Relaxed structures: Au(111) on Y2SiO5(001) (X2 oxyorthosilicate structure)

The metal film is strained to fit the substrate, and the learned potential PET-MAD placed it. DFT then relaxed the substrate's upper half and the film's two nearest planes, with the rest of the film rigid.

The substrate's slab alone (40 O, 8 Si and 16 Y atoms), relaxed in r2SCAN+rVV10:
64
Lattice="-5.1204 -6.0694 0 10.7612 -6.0694 0 0 0 28.2572" pbc="T T F"
O 1.814 -6.316 5.5
O 9.755 -6.316 5.5
Y 4.06 -7.128 5.669
Y 1.24 -1.059 5.669
O 4.985 -9.04 5.752
O 2.164 -2.97 5.752
O -3.149 -5.138 6.25
O 4.791 -5.138 6.25
Y 3.616 -10.495 6.514
O -0.164 -7.99 6.462
O 7.777 -7.99 6.462
Y 0.795 -4.426 6.514
Si 1.278 -7.388 6.63
Si 9.219 -7.388 6.63
O 2.528 -8.464 6.711
O -0.293 -2.395 6.711
Y 6.379 -9.077 7.683
Si -2.506 -5.522 7.696
Si 5.435 -5.522 7.696
Y 3.559 -3.008 7.683
O -2.897 -7.14 7.769
O 5.044 -7.14 7.769
O -0.93 -5.231 7.824
O 7.011 -5.231 7.824
O 1.5 -6.542 8.027
O 9.441 -6.542 8.027
O 4.325 -9.807 8.432
O 1.505 -3.737 8.432
O -3.4 -4.798 8.832
O 4.541 -4.798 8.832
Y 3.204 -7.774 9.018
Y 0.383 -1.705 9.018
Y 0.479 -5.25 9.632
Y 8.42 -5.25 9.632
O -0.974 -8.387 9.757
O 6.967 -8.387 9.757
O 2.138 -9.334 10.244
O -0.683 -3.265 10.244
O 2.153 -6.521 10.629
O 10.094 -6.521 10.629
O 4.574 -7.855 10.864
Si -1.777 -7.601 10.92
Si 6.163 -7.601 10.92
O -1.372 -5.986 10.855
O 6.569 -5.986 10.855
O 1.754 -1.785 10.864
Y -2.737 -4.023 10.982
Y 5.204 -4.023 10.982
Si 5.205 -11.775 12.038
O 3.961 -10.69 11.966
Si 2.385 -5.705 12.038
O 1.14 -4.621 11.966
Y 2.85 -8.681 12.167
O -4.109 -5.124 12.223
O 3.832 -5.124 12.223
Y 0.029 -2.611 12.167
O -1.059 -8.02 12.324
O 6.882 -8.02 12.324
O -1.325 -4.092 12.905
O 6.616 -4.092 12.905
Y -0.396 -6.001 12.951
Y 7.545 -6.001 12.951
O 1.839 -6.786 13.157
O 9.78 -6.786 13.157

The strained film alone (52 Au atoms), relaxed in r2SCAN+rVV10:
52
Lattice="-5.1204 -6.0694 0 10.7612 -6.0694 0 0 0 28.2572" pbc="T T F"
Au 5.463 -11.808 15.484
Au 3.768 -9.473 15.484
Au 6.605 -9.007 15.484
Au -0.765 -7.606 15.484
Au 2.072 -7.139 15.484
Au 4.909 -6.672 15.484
Au 7.747 -6.205 15.484
Au -2.461 -5.271 15.484
Au 0.377 -4.805 15.484
Au 3.214 -4.338 15.484
Au 6.051 -3.871 15.484
Au -1.319 -2.47 15.484
Au 1.518 -2.003 15.484
Au 5.33 -10.114 17.84
Au 0.797 -8.247 17.84
Au 3.635 -7.78 17.84
Au 6.472 -7.313 17.84
Au 9.309 -6.846 17.84
Au -3.735 -6.379 17.84
Au -0.898 -5.912 17.84
Au 1.939 -5.446 17.84
Au 4.776 -4.979 17.84
Au 7.613 -4.512 17.84
Au -2.594 -3.578 17.84
Au 0.243 -3.111 17.84
Au 3.081 -2.644 17.84
Au 4.051 -11.208 20.148
Au 2.356 -8.873 20.148
Au 5.193 -8.407 20.148
Au 8.03 -7.94 20.148
Au -2.177 -7.006 20.148
Au 0.66 -6.539 20.148
Au 3.497 -6.072 20.148
Au 6.335 -5.605 20.148
Au -3.873 -4.672 20.148
Au -1.035 -4.205 20.148
Au 1.802 -3.738 20.148
Au 4.639 -3.271 20.148
Au 0.106 -1.403 20.148
Au 5.562 -11.83 22.516
Au 3.867 -9.496 22.516
Au 6.704 -9.029 22.516
Au -0.666 -7.628 22.516
Au 2.171 -7.162 22.516
Au 5.008 -6.695 22.516
Au 7.845 -6.228 22.516
Au -2.362 -5.294 22.516
Au 0.475 -4.827 22.516
Au 3.313 -4.36 22.516
Au 6.15 -3.893 22.516
Au -1.22 -2.493 22.516
Au 1.617 -2.026 22.516
